Relaxed surfaces of TiNbO4 (Cmmm)

Miller indices refer to the conventional cell with roughly a = 6.7 Å, b = 6.9 Å, c = 3.0 Å. A slab's termination, or an adsorbate's site, needn't be the most stable one. Unless it was free, the lattice is the bulk crystal's, which may come from another functional.

A (100) slab (6 Nb, 24 O and 6 Ti atoms), relaxed in RPBE:
36
Lattice="6.0258 0 0 0 6.8752 0 0 0 24.1395" pbc="T T F"
O 1.455 6.872 7.441
O 4.422 6.872 7.372
O 5.999 2.087 8.366
O 5.999 4.783 8.366
Ti 5.829 6.872 8.422
O 2.992 2.132 8.526
O 2.992 4.738 8.526
Ti 2.86 6.872 8.507
Nb 1.419 3.435 8.916
Nb 4.564 3.435 8.918
O 4.681 6.872 10.011
O 1.732 6.872 10.105
O 1.719 3.435 10.77
O 4.338 3.435 10.776
Ti 0.016 3.435 11.736
O 0.096 1.448 11.967
O 0.096 5.421 11.967
Nb 4.562 6.872 12.04
O 3.109 1.448 12.136
O 3.109 5.421 12.136
Nb 1.549 6.872 12.063
Ti 3.029 3.435 12.367
O 1.325 3.435 13.327
O 4.732 3.435 13.333
O 4.745 6.872 13.998
O 1.668 6.872 14.092
Nb 1.551 3.435 15.185
Nb 4.432 3.435 15.187
O 6.005 2.132 15.577
O 6.005 4.738 15.577
Ti 5.873 6.872 15.596
O 2.986 2.087 15.737
O 2.986 4.783 15.737
Ti 2.816 6.872 15.681
O 1.409 6.872 16.731
O 4.468 6.872 16.662

A (100) slab with CO added as an adsorbate (1 C, 6 Nb, 25 O and 6 Ti atoms), relaxed in RPBE with the first 22 atoms held:
38
Lattice="6.0258 0 0 0 6.8752 0 0 0 24.1395" pbc="T T F"
O 4.422 6.872 6.122
O 1.455 6.872 6.191
O 5.999 2.087 7.116
O 5.999 4.783 7.116
Ti 5.829 6.872 7.172
O 2.992 2.132 7.276
O 2.992 4.738 7.276
Ti 2.86 6.872 7.257
Nb 1.419 3.435 7.666
Nb 4.564 3.435 7.668
O 4.681 6.872 8.761
O 1.732 6.872 8.855
O 1.719 3.435 9.52
O 4.338 3.435 9.526
Ti 0.016 3.435 10.487
O 0.096 1.448 10.717
O 0.096 5.421 10.717
Nb 1.549 6.872 10.812
Nb 4.562 6.872 10.791
O 3.109 1.448 10.886
O 3.109 5.421 10.886
Ti 3.029 3.435 11.116
O 1.327 3.435 12.06
O 4.718 3.435 12.107
O 4.74 6.873 12.746
O 1.656 6.872 12.84
Nb 1.543 3.434 13.914
Nb 4.419 3.434 13.99
O 0 2.118 14.309
O 0.001 4.751 14.307
Ti 5.871 6.871 14.333
Ti 2.805 6.872 14.426
O 2.96 2.068 14.467
O 2.96 4.801 14.466
O 4.465 6.871 15.412
O 1.402 6.872 15.486
C 4.601 3.447 16.58
O 4.769 3.457 17.703

A (100) slab with CO added as an adsorbate (1 C, 6 Nb, 25 O and 6 Ti atoms), relaxed in RPBE with the first 22 atoms held:
38
Lattice="6.0258 0 0 0 6.8752 0 0 0 24.1395" pbc="T T F"
O 4.422 6.872 6.122
O 1.455 6.872 6.191
O 5.999 2.087 7.116
O 5.999 4.783 7.116
Ti 5.829 6.872 7.172
O 2.992 2.132 7.276
O 2.992 4.738 7.276
Ti 2.86 6.872 7.257
Nb 1.419 3.435 7.666
Nb 4.564 3.435 7.668
O 4.681 6.872 8.761
O 1.732 6.872 8.855
O 1.719 3.435 9.52
O 4.338 3.435 9.526
Ti 0.016 3.435 10.487
O 0.096 1.448 10.717
O 0.096 5.421 10.717
Nb 1.549 6.872 10.812
Nb 4.562 6.872 10.791
O 3.109 1.448 10.886
O 3.109 5.421 10.886
Ti 3.029 3.435 11.116
O 1.326 3.435 12.074
O 4.731 3.435 12.084
O 4.744 6.873 12.747
O 1.666 6.873 12.841
Nb 1.553 3.433 13.933
Nb 4.433 3.434 13.94
O 6.008 2.133 14.326
O 6.009 4.741 14.324
Ti 5.874 6.865 14.345
Ti 2.818 6.874 14.429
O 2.987 2.084 14.483
O 2.986 4.785 14.481
O 4.469 6.871 15.412
O 1.411 6.874 15.481
O 4.493 3.546 17.67
C 4.562 3.722 18.795
